Relaxed structures from a DFT study of Ti on B's site at the intrinsic stacking fault on (111) in BN (F-43m)

They can include metastable forms and reference structures, such as a clean host or a free molecule. Learned potentials proposed many of the starting structures, and made any amorphous part.

A guest at one site (B131N132Ti, charge +1), relaxed in r2SCAN:
264
Lattice="7.6573 -4.4209 0 0 8.8419 0 0 0 22.9619" pbc="T T T"
N 3.829 -2.211 1.534
N 6.381 -2.21 1.534
N 0.001 0 1.531
N 2.553 0 1.533
N 5.104 0 1.531
N 1.277 2.21 1.533
N 3.829 2.21 1.533
N 6.382 2.211 1.534
N 0 4.421 1.534
N 2.553 4.419 1.531
N 5.106 4.421 1.534
N 1.276 6.63 1.534
B 5.105 -2.948 2.047
B 1.276 -0.737 2.045
B 3.829 -0.737 2.045
B 6.378 -0.735 2.044
B 0 1.473 2.045
B 2.553 1.473 2.045
B 5.105 1.473 2.045
B 1.276 3.684 2.045
B 3.829 3.684 2.045
B 6.384 3.686 2.044
B 0 5.894 2.047
B 2.553 5.891 2.044
N 5.105 -2.948 3.618
N 1.277 -0.738 3.614
N 3.828 -0.738 3.614
N 6.375 -0.733 3.61
N 0 1.475 3.614
N 2.553 1.473 3.617
N 5.106 1.475 3.614
N 1.275 3.684 3.614
N 3.83 3.684 3.614
N 6.388 3.688 3.61
N 0 5.894 3.618
N 2.553 5.887 3.61
B 6.383 -3.682 4.128
B 5.102 -1.473 4.128
B 7.646 -1.467 4.115
B 1.275 0.736 4.122
B 3.83 0.736 4.122
B 6.379 0.739 4.128
B 2.553 2.949 4.122
B 5.117 2.954 4.115
B 1.276 5.155 4.128
B 3.83 5.155 4.128
B 0.003 7.369 4.128
B 2.553 7.355 4.115
N 6.385 -3.679 5.704
N 5.099 -1.473 5.704
N 7.634 -1.46 5.673
N 1.274 0.735 5.703
N 3.831 0.735 5.703
N 6.378 0.742 5.704
N 2.553 2.95 5.703
N 5.129 2.961 5.673
N 1.274 5.152 5.704
N 3.832 5.152 5.704
N 2.553 7.341 5.673
N 0.006 7.368 5.704
B 6.368 -2.206 6.215
B 2.553 -0.048 6.17
B 5.107 -0.001 6.22
B 7.647 0.009 6.215
B 1.235 2.234 6.17
B 3.87 2.234 6.17
B 6.394 2.215 6.215
B 2.553 4.423 6.22
B 5.116 4.43 6.215
B 7.656 4.42 6.22
B 1.274 6.618 6.215
B 3.832 6.618 6.215
N 2.553 -0.228 7.714
N 1.079 2.324 7.714
N 4.026 2.324 7.714
N 6.346 -2.202 7.798
N 0.004 0.002 7.796
N 5.101 0.002 7.796
N 7.633 0.026 7.798
N 6.416 2.218 7.798
N 2.553 4.416 7.796
N 5.13 4.447 7.798
N 1.266 6.597 7.798
N 3.839 6.597 7.798
B 5.105 -2.948 8.323
B 7.59 -2.938 8.318
B 3.854 -0.8 8.318
B 6.373 -0.732 8.326
Ti 2.553 1.473 8.324
B 5.172 1.483 8.318
B 1.235 3.737 8.318
B 3.871 3.737 8.318
B 6.39 3.689 8.326
B 0 5.894 8.323
B 2.553 5.884 8.326
B 1.251 8.042 8.318
N 5.105 -2.948 9.892
N 7.655 -2.945 9.892
N 3.828 -0.74 9.892
N 6.38 -0.736 9.89
N 5.107 1.476 9.892
N 1.273 3.684 9.892
N 3.832 3.684 9.892
N 6.383 3.685 9.89
N 0 5.894 9.892
N 2.553 5.892 9.89
N 1.278 8.102 9.892
N 2.553 1.473 10.13
B 5.109 -1.479 10.428
B 7.653 -1.471 10.429
B 6.388 0.735 10.428
B 5.11 2.95 10.429
B 7.653 2.942 10.428
B 1.274 5.164 10.428
B 3.831 5.164 10.428
B 6.375 5.156 10.428
B 2.553 7.362 10.429
B 1.247 0.719 10.485
B 3.859 0.719 10.485
B 2.553 2.981 10.485
N 2.553 -1.473 11.997
N 5.107 -1.476 11.995
N 1.259 0.726 12.03
N 3.847 0.726 12.03
N 6.384 0.736 11.995
N 0.001 2.946 11.997
N 5.104 2.946 11.997
N 7.656 2.945 11.995
N 2.553 2.968 12.03
N 1.276 5.16 11.995
N 3.83 5.16 11.995
N 6.378 5.157 11.995
B 5.105 -2.948 12.53
B 7.648 -2.948 12.543
B 3.834 -0.745 12.543
B 6.382 -0.738 12.531
B 5.115 1.473 12.543
B 1.272 3.692 12.543
B 3.834 3.692 12.543
B 6.38 3.683 12.531
B 0 5.894 12.53
B 2.553 5.895 12.531
B 1.272 8.096 12.543
B 2.553 1.473 12.554
N 5.105 -2.948 14.095
N 7.654 -2.946 14.102
N 3.829 -0.741 14.102
N 6.381 -0.737 14.096
N 2.553 1.473 14.105
N 5.109 1.475 14.102
N 1.273 3.686 14.102
N 3.832 3.686 14.102
N 6.382 3.684 14.096
N 0 5.894 14.095
N 2.553 5.893 14.096
N 1.276 8.101 14.102
B 5.106 -1.475 14.626
B 7.655 -1.472 14.628
B 1.274 0.735 14.629
B 3.831 0.735 14.629
B 6.383 0.737 14.626
B 2.553 2.95 14.629
B 5.108 2.948 14.628
B 1.276 5.159 14.626
B 3.83 5.159 14.626
B 6.38 5.158 14.626
B -0.001 7.367 14.626
B 2.553 7.365 14.628
N 5.106 -1.474 16.178
N 1.276 0.736 16.179
N 3.83 0.736 16.179
N 6.382 0.736 16.178
N 0 2.947 16.179
N 2.553 2.948 16.179
N 5.106 2.947 16.179
N 1.276 5.158 16.178
N 3.829 5.158 16.178
N 6.38 5.157 16.178
N 0 7.367 16.178
N 2.553 7.367 16.179
B 3.829 -2.211 16.701
B 6.381 -2.211 16.701
B 2.553 -0.001 16.701
B 5.106 -0.001 16.701
B 1.276 2.211 16.701
B 3.829 2.211 16.701
B 6.382 2.21 16.701
B 0 4.421 16.701
B 2.553 4.422 16.701
B 5.105 4.421 16.701
B 1.276 6.631 16.701
B -0.001 8.841 16.701
N 3.829 -2.211 18.257
N 6.381 -2.211 18.257
N 0 0 18.257
N 2.553 0 18.257
N 5.105 0 18.257
N 1.276 2.21 18.257
N 3.829 2.21 18.257
N 6.381 2.21 18.257
N 0 4.421 18.257
N 2.553 4.421 18.257
N 5.105 4.421 18.257
N 1.276 6.631 18.257
B 5.105 -2.948 18.777
B 1.276 -0.737 18.776
B 3.829 -0.737 18.776
B 6.382 -0.737 18.777
B 0 1.473 18.776
B 2.553 1.473 18.776
B 5.105 1.473 18.776
B 1.276 3.684 18.776
B 3.829 3.684 18.776
B 6.381 3.684 18.777
B 0 5.894 18.777
B 2.553 5.895 18.777
N 5.105 -2.948 20.335
N 1.277 -0.737 20.335
N 3.829 -0.737 20.335
N 6.381 -0.737 20.336
N 0 1.473 20.335
N 2.553 1.473 20.335
N 5.105 1.473 20.335
N 1.276 3.684 20.335
N 3.829 3.684 20.335
N 6.381 3.684 20.336
N 0 5.894 20.335
N 2.553 5.894 20.336
B 6.381 -3.684 20.853
B 2.553 -1.474 20.853
B 5.105 -1.474 20.853
B 1.277 0.737 20.852
B 3.829 0.737 20.852
B 6.381 0.737 20.853
B 0 2.947 20.853
B 2.553 2.947 20.852
B 5.105 2.947 20.853
B 1.276 5.158 20.853
B 3.829 5.158 20.853
B 0 7.368 20.853
N 6.381 -3.684 22.415
N 2.553 -1.474 22.415
N 5.105 -1.474 22.415
N 1.277 0.737 22.414
N 3.829 0.737 22.414
N 6.381 0.737 22.415
N 0 2.947 22.415
N 2.553 2.947 22.414
N 5.105 2.947 22.415
N 1.276 5.157 22.415
N 3.829 5.157 22.415
N 0 7.368 22.415
B 3.829 -2.211 22.93
B 6.381 -2.211 22.93
B 0.001 0 22.928
B 2.553 0 22.929
B 5.105 0 22.928
B 1.277 2.21 22.929
B 3.829 2.21 22.929
B 6.382 2.21 22.93
B 0 4.421 22.93
B 2.553 4.42 22.928
B 5.105 4.421 22.93
B 1.276 6.631 22.93

A guest at one site (B131N132Ti, charge +1), relaxed in r2SCAN:
264
Lattice="7.6573 -4.4209 0 0 8.8419 0 0 0 22.9619" pbc="T T T"
N 6.347 -2.203 1.545
N 2.553 -0.225 1.461
N 0.004 0.002 1.543
N 5.101 0.002 1.543
N 7.633 0.025 1.545
N 6.416 2.218 1.545
N 1.082 2.323 1.461
N 4.024 2.322 1.461
N 2.553 4.416 1.543
N 5.129 4.446 1.545
N 1.266 6.597 1.545
N 3.839 6.597 1.545
B 5.105 -2.948 2.071
B 7.591 -2.939 2.065
B 3.854 -0.799 2.065
B 6.373 -0.732 2.073
Ti 2.553 1.473 2.083
B 5.172 1.482 2.065
B 1.235 3.737 2.065
B 3.87 3.737 2.065
B 6.39 3.689 2.073
B 0 5.894 2.071
B 2.553 5.884 2.073
B 1.251 8.043 2.065
N 5.105 -2.948 3.64
N 7.656 -2.945 3.64
N 3.828 -0.74 3.64
N 6.38 -0.737 3.638
N 5.107 1.475 3.64
N 1.274 3.684 3.64
N 3.832 3.684 3.64
N 6.383 3.684 3.638
N 0 5.894 3.64
N 2.553 5.893 3.638
N 1.278 8.102 3.64
N 2.553 1.473 3.89
B 5.11 -1.478 4.171
B 7.653 -1.472 4.171
B 1.246 0.719 4.232
B 3.86 0.719 4.232
B 6.388 0.734 4.171
B 5.11 2.949 4.171
B 7.652 2.943 4.171
B 2.553 2.982 4.232
B 1.275 5.164 4.171
B 3.83 5.164 4.171
B 6.375 5.155 4.171
B 2.553 7.363 4.171
N 2.553 -1.474 5.726
N 5.108 -1.475 5.727
N 6.384 0.734 5.727
N 0.001 2.947 5.726
N 5.105 2.947 5.726
N 7.655 2.946 5.727
N 1.277 5.161 5.727
N 3.829 5.161 5.727
N 6.379 5.155 5.727
N 1.256 0.725 5.763
N 3.849 0.725 5.763
N 2.553 2.97 5.763
B 3.831 -2.21 6.254
B 6.381 -2.213 6.254
B 2.553 -0.009 6.271
B 5.117 -0.008 6.271
B 1.269 2.214 6.271
B 3.836 2.214 6.271
B 6.382 2.208 6.254
B 0.002 4.422 6.254
B 2.553 4.435 6.271
B 5.103 4.422 6.254
B 7.645 4.413 6.271
B 1.274 6.632 6.254
N 3.83 -2.21 7.808
N 6.382 -2.212 7.808
N 2.553 -0.003 7.816
N 5.112 -0.004 7.817
N 1.275 2.211 7.816
N 3.831 2.211 7.816
N 6.381 2.209 7.808
N 0.002 4.42 7.808
N 2.553 4.428 7.817
N 5.104 4.42 7.808
N 7.651 4.417 7.817
N 1.276 6.632 7.808
B 5.105 -2.948 8.333
B 7.655 -2.949 8.338
B 3.831 -0.739 8.338
B 6.384 -0.739 8.337
B 2.553 1.473 8.338
B 5.108 1.472 8.338
B 1.276 3.687 8.338
B 3.829 3.687 8.338
B 6.378 3.682 8.337
B 0 5.894 8.333
B 2.553 5.898 8.337
B 1.274 8.103 8.338
N 5.105 -2.948 9.887
N 3.83 -0.738 9.889
N 6.383 -0.738 9.889
N -0.001 1.473 9.889
N 2.553 1.473 9.889
N 5.106 1.473 9.889
N 1.276 3.685 9.889
N 3.829 3.685 9.889
N 6.379 3.683 9.889
N 0 5.894 9.887
N 2.553 5.896 9.889
N 1.276 8.104 9.889
B 2.553 -1.474 10.417
B 5.106 -1.475 10.415
B 1.276 0.736 10.416
B 3.829 0.736 10.416
B 6.382 0.736 10.415
B 0.001 2.947 10.417
B 2.553 2.948 10.416
B 5.105 2.947 10.417
B 1.276 5.158 10.415
B 3.829 5.158 10.415
B 6.38 5.157 10.415
B -0.001 7.367 10.415
N 6.381 -3.685 11.983
N 2.553 -1.474 11.984
N 5.105 -1.474 11.983
N 1.276 0.736 11.983
N 3.829 0.736 11.983
N 6.382 0.736 11.983
N 0.001 2.947 11.984
N 2.553 2.947 11.983
N 5.105 2.947 11.984
N 1.276 5.158 11.983
N 3.829 5.158 11.983
N 0 7.368 11.983
B 5.105 -2.948 12.511
B 1.276 -0.737 12.511
B 3.829 -0.737 12.511
B 6.382 -0.737 12.511
B 0 1.473 12.511
B 2.553 1.473 12.51
B 5.105 1.473 12.511
B 1.277 3.684 12.511
B 3.829 3.684 12.511
B 6.381 3.684 12.511
B 0 5.894 12.511
B 2.553 5.894 12.511
N 5.105 -2.948 14.081
N 1.276 -0.737 14.081
N 3.829 -0.737 14.081
N 6.381 -0.737 14.081
N 0 1.473 14.081
N 2.553 1.473 14.08
N 5.105 1.473 14.081
N 1.276 3.684 14.081
N 3.829 3.684 14.081
N 6.381 3.684 14.081
N 0 5.894 14.081
N 2.553 5.894 14.081
B 6.381 -3.685 14.601
B 2.553 -1.474 14.601
B 5.105 -1.474 14.601
B 1.277 0.736 14.601
B 3.829 0.736 14.601
B 6.381 0.736 14.601
B 0 2.947 14.601
B 2.553 2.947 14.601
B 5.105 2.947 14.601
B 1.276 5.157 14.601
B 3.829 5.157 14.601
B 0 7.368 14.601
N 6.381 -3.684 16.162
N 2.553 -1.474 16.162
N 5.105 -1.474 16.162
N 1.277 0.737 16.162
N 3.829 0.737 16.162
N 6.381 0.737 16.162
N 0 2.947 16.162
N 2.553 2.947 16.162
N 5.105 2.947 16.162
N 1.276 5.157 16.162
N 3.829 5.157 16.162
N 0 7.368 16.162
B 3.829 -2.211 16.677
B 6.381 -2.211 16.677
B 0.001 0 16.676
B 2.553 0 16.677
B 5.105 0 16.676
B 1.277 2.21 16.677
B 3.829 2.21 16.677
B 6.382 2.21 16.677
B 0 4.421 16.677
B 2.553 4.42 16.676
B 5.105 4.421 16.677
B 1.276 6.631 16.677
N 6.381 -2.211 18.243
N 0.001 0 18.24
N 2.553 0 18.243
N 5.104 0 18.24
N 1.277 2.21 18.243
N 3.829 2.21 18.243
N 6.382 2.21 18.243
N 0 4.421 18.243
N 2.553 4.419 18.24
N 5.106 4.421 18.243
N 1.276 6.63 18.243
N 3.829 6.63 18.243
B 5.105 -2.948 18.756
B 1.276 -0.737 18.754
B 3.829 -0.737 18.754
B 6.378 -0.736 18.753
B 0 1.473 18.754
B 2.553 1.473 18.754
B 5.105 1.473 18.754
B 1.276 3.684 18.754
B 3.829 3.684 18.754
B 6.384 3.685 18.753
B 0 5.894 18.756
B 2.553 5.891 18.753
N 5.105 -2.948 20.328
N 3.828 -0.738 20.323
N 6.375 -0.734 20.319
N 0 1.475 20.323
N 2.553 1.473 20.326
N 5.106 1.475 20.323
N 1.275 3.684 20.323
N 3.83 3.684 20.323
N 6.388 3.687 20.319
N 0 5.894 20.328
N 2.553 5.887 20.319
N 1.277 8.103 20.323
B 6.383 -3.682 20.837
B 5.102 -1.474 20.837
B 7.646 -1.468 20.824
B 1.275 0.736 20.832
B 3.83 0.736 20.832
B 6.379 0.739 20.837
B 2.553 2.948 20.832
B 5.116 2.953 20.824
B 1.276 5.155 20.837
B 3.83 5.155 20.837
B 0.003 7.368 20.837
B 2.553 7.355 20.824
N 6.385 -3.68 22.413
N 5.099 -1.474 22.413
N 7.635 -1.461 22.383
N 1.274 0.735 22.412
N 3.831 0.735 22.412
N 6.378 0.741 22.413
N 2.553 2.95 22.412
N 5.128 2.96 22.383
N 1.274 5.152 22.413
N 3.832 5.152 22.413
N 2.553 7.341 22.383
N 0.006 7.368 22.413
B 6.368 -2.206 22.925
B 2.553 -0.047 22.88
B 5.107 -0.001 22.929
B 7.647 0.009 22.925
B 1.236 2.233 22.88
B 3.869 2.233 22.88
B 6.394 2.214 22.925
B 2.553 4.423 22.929
B 5.115 4.429 22.925
B 7.656 4.419 22.929
B 1.274 6.618 22.925
B 3.831 6.618 22.925

A guest at one site (B131N132Ti, charge +1), relaxed in r2SCAN:
264
Lattice="7.6573 -4.4209 0 0 8.8419 0 0 0 22.9619" pbc="T T T"
Ti 0.001 0 -0.001
N 3.828 -2.21 1.554
N 6.379 -2.21 1.556
N 2.555 0.002 1.556
N 5.105 0 1.556
N 1.28 2.211 1.556
N 3.83 2.211 1.554
N 6.383 2.208 1.556
N 0.001 4.42 1.554
N 2.553 4.421 1.556
N 5.104 4.423 1.556
N 1.276 6.629 1.556
N 0.001 0 1.806
B 5.101 -2.945 2.086
B 1.307 -0.755 2.148
B 3.836 -0.739 2.087
B 6.381 -0.73 2.087
B 0.001 1.509 2.148
B 2.557 1.476 2.086
B 5.1 1.469 2.087
B 1.278 3.691 2.087
B 3.823 3.682 2.087
B 6.351 3.666 2.148
B 0.001 5.889 2.086
B 2.558 5.89 2.087
N 5.106 -2.947 3.642
N 3.832 -0.739 3.643
N 6.382 -0.734 3.643
N 2.553 1.474 3.642
N 5.102 1.472 3.643
N 1.276 3.687 3.643
N 3.827 3.682 3.643
N 0.001 5.895 3.642
N 2.556 5.893 3.643
N 1.297 -0.748 3.679
N 0.001 1.497 3.679
N 6.361 3.673 3.679
B 6.375 -3.68 4.187
B 2.565 -1.481 4.187
B 5.107 -1.472 4.17
B 1.284 0.741 4.187
B 3.829 0.735 4.17
B 6.38 0.738 4.17
B 2.551 2.949 4.17
B 5.093 2.94 4.187
B 0.001 2.961 4.187
B 1.279 5.159 4.17
B 3.829 5.156 4.17
B 0.001 7.36 4.187
N 6.38 -3.683 5.732
N 2.559 -1.477 5.733
N 5.107 -1.474 5.724
N 1.279 0.738 5.732
N 3.828 0.736 5.724
N 6.381 0.738 5.724
N 2.552 2.947 5.724
N 5.099 2.944 5.733
N 0.001 2.955 5.733
N 1.277 5.159 5.724
N 3.83 5.157 5.724
N 0.001 7.366 5.732
B 5.105 0 6.249
B 2.553 4.421 6.249
B 3.832 -2.212 6.253
B 6.381 -2.207 6.254
B 0.001 0 6.254
B 2.556 -0.001 6.254
B 1.277 2.214 6.254
B 3.826 2.209 6.253
B 6.379 2.209 6.254
B 0.001 4.425 6.253
B 5.103 4.42 6.254
B 1.279 6.63 6.254
N 3.831 -2.212 7.806
N 6.382 -2.21 7.806
N 0.001 0 7.806
N 2.554 0 7.806
N 5.105 0 7.804
N 1.277 2.211 7.806
N 3.827 2.209 7.806
N 6.381 2.21 7.806
N 0.001 4.423 7.806
N 2.553 4.421 7.804
N 5.105 4.421 7.806
N 1.278 6.631 7.806
B 5.106 -2.947 8.328
B 1.277 -0.737 8.327
B 3.83 -0.737 8.327
B 6.382 -0.736 8.327
B 0.001 1.474 8.327
B 2.553 1.474 8.328
B 5.105 1.473 8.327
B 1.277 3.685 8.327
B 3.828 3.684 8.327
B 6.381 3.684 8.327
B 0.001 5.895 8.328
B 2.554 5.894 8.327
N 5.106 -2.947 9.883
N 1.277 -0.737 9.883
N 3.83 -0.737 9.883
N 6.382 -0.736 9.883
N 0.001 1.474 9.883
N 2.553 1.474 9.883
N 5.105 1.473 9.883
N 1.277 3.685 9.883
N 3.829 3.684 9.883
N 6.382 3.684 9.883
N 0.001 5.895 9.883
N 2.553 5.894 9.883
B 6.382 -3.684 10.407
B 2.553 -1.474 10.407
B 5.106 -1.474 10.407
B 1.277 0.737 10.407
B 3.829 0.737 10.407
B 6.382 0.737 10.407
B 0.001 2.948 10.407
B 2.553 2.947 10.407
B 5.105 2.947 10.407
B 1.277 5.158 10.407
B 3.829 5.158 10.407
B 0.001 7.368 10.407
N 6.382 -3.684 11.978
N 2.553 -1.474 11.978
N 5.105 -1.474 11.978
N 1.277 0.737 11.978
N 3.829 0.737 11.978
N 6.382 0.737 11.978
N 0.001 2.947 11.978
N 2.553 2.947 11.978
N 5.105 2.947 11.978
N 1.277 5.158 11.978
N 3.829 5.158 11.978
N 0.001 7.368 11.978
B 5.105 -2.947 12.503
B 1.277 -0.737 12.503
B 3.829 -0.737 12.503
B 6.382 -0.737 12.503
B 0.001 1.474 12.503
B 2.553 1.474 12.503
B 5.105 1.474 12.503
B 1.277 3.684 12.503
B 3.829 3.684 12.503
B 6.382 3.684 12.503
B 0.001 5.895 12.503
B 2.553 5.895 12.503
N 5.105 -2.947 14.077
N 1.277 -0.737 14.076
N 3.829 -0.737 14.076
N 6.382 -0.737 14.076
N 0.001 1.473 14.076
N 2.553 1.474 14.077
N 5.106 1.474 14.076
N 1.277 3.684 14.076
N 3.829 3.684 14.076
N 6.382 3.684 14.076
N 0.001 5.895 14.077
N 2.553 5.895 14.076
B 6.382 -3.684 14.594
B 2.552 -1.473 14.593
B 5.105 -1.473 14.594
B 1.277 0.737 14.594
B 3.829 0.737 14.594
B 6.381 0.737 14.594
B 0.001 2.947 14.593
B 2.553 2.948 14.594
B 5.106 2.948 14.593
B 1.277 5.158 14.594
B 3.829 5.158 14.594
B 0.001 7.368 14.594
N 6.382 -3.684 16.159
N 2.552 -1.473 16.156
N 5.105 -1.473 16.159
N 1.277 0.737 16.159
N 3.83 0.737 16.159
N 6.382 0.736 16.159
N 0 2.946 16.156
N 2.554 2.948 16.159
N 5.107 2.948 16.156
N 1.277 5.157 16.159
N 3.829 5.158 16.159
N 0 7.368 16.159
B 3.826 -2.209 16.669
B 6.381 -2.21 16.67
B 0.001 0 16.67
B 2.553 0 16.67
B 5.105 0 16.672
B 1.277 2.211 16.67
B 3.832 2.212 16.669
B 6.382 2.21 16.67
B 0 4.418 16.669
B 2.553 4.421 16.672
B 5.105 4.421 16.67
B 1.277 6.631 16.67
N 3.823 -2.207 18.235
N 6.38 -2.21 18.239
N 0 0 18.242
N 2.554 0.001 18.239
N 5.105 0 18.243
N 1.278 2.21 18.239
N 3.835 2.214 18.235
N 6.382 2.209 18.239
N 0 4.414 18.235
N 2.553 4.421 18.243
N 5.105 4.422 18.239
N 1.276 6.63 18.239
B 5.094 -2.941 18.74
B 1.278 -0.738 18.748
B 0 1.475 18.748
B 2.564 1.48 18.74
B 6.38 3.683 18.748
B 0 5.882 18.74
B 3.827 -0.735 18.753
B 6.381 -0.739 18.753
B 5.108 1.474 18.753
B 1.278 3.681 18.753
B 3.831 3.686 18.753
B 2.55 5.895 18.753
N 5.082 -2.934 20.298
N 1.279 -0.738 20.328
N 3.826 -0.732 20.329
N 6.379 -0.742 20.329
N 0 1.476 20.328
N 2.576 1.487 20.298
N 5.111 1.474 20.329
N 1.279 3.679 20.329
N 3.832 3.689 20.329
N 6.379 3.683 20.328
N 0 5.868 20.299
N 2.547 5.895 20.329
B 6.341 -3.661 20.796
B 2.555 -1.475 20.845
B 5.095 -1.465 20.84
B 3.842 0.741 20.84
B 6.379 0.724 20.84
B 1.317 0.76 20.796
B 0 2.949 20.845
B 5.104 2.946 20.845
B 2.563 2.956 20.84
B 1.279 5.144 20.84
B 3.816 5.162 20.84
B 0.001 7.322 20.796
N 6.187 -3.572 22.339
N 1.472 0.849 22.339
N 0.001 7.143 22.339
N 2.549 -1.471 22.421
N 5.081 -1.448 22.423
N 3.864 0.745 22.423
N 6.371 0.703 22.423
N 0.001 2.943 22.421
N 5.109 2.949 22.421
N 2.577 2.973 22.423
N 1.287 5.124 22.423
N 3.795 5.166 22.423
B 6.34 -2.157 22.943
B 2.62 0.009 22.943
B 5.105 0 22.949
B 6.356 2.148 22.943
B 1.318 2.264 22.943
B 2.553 4.421 22.949
B 5.039 4.43 22.943
B 1.302 6.569 22.943
B 3.821 -2.205 22.951
B 3.838 2.215 22.951
B 0.001 4.411 22.951
